Relaxed surfaces of OBiF (P4/nmm)

Miller indices refer to the conventional cell with roughly a = 3.7 Å, c = 6.2 Å. A slab's termination, or an adsorbate's site, needn't be the most stable one. Unless it was free, the lattice is the bulk crystal's, which may come from another functional.

A (001) slab (6 Bi, 6 F and 6 O atoms), relaxed in r2SCAN:
18
Lattice="3.7406 0 0 0 3.7406 0 0 0 31.2072" pbc="T T F"
F 2.95 2.955 7.254
Bi 0.806 0.813 8.073
O 2.772 0.91 9.373
O 0.904 2.778 9.373
Bi 2.725 2.733 10.666
F 1.01 1.008 11.539
F 2.864 2.797 13.447
Bi 0.865 0.931 14.316
O 2.77 0.929 15.607
O 0.901 2.798 15.609
Bi 2.73 2.795 16.9
F 0.995 0.932 17.767
F 2.713 2.724 19.68
Bi 1.002 0.993 20.551
O 2.82 0.95 21.844
O 0.953 2.818 21.845
Bi 2.921 2.911 23.144
F 0.765 0.784 23.963
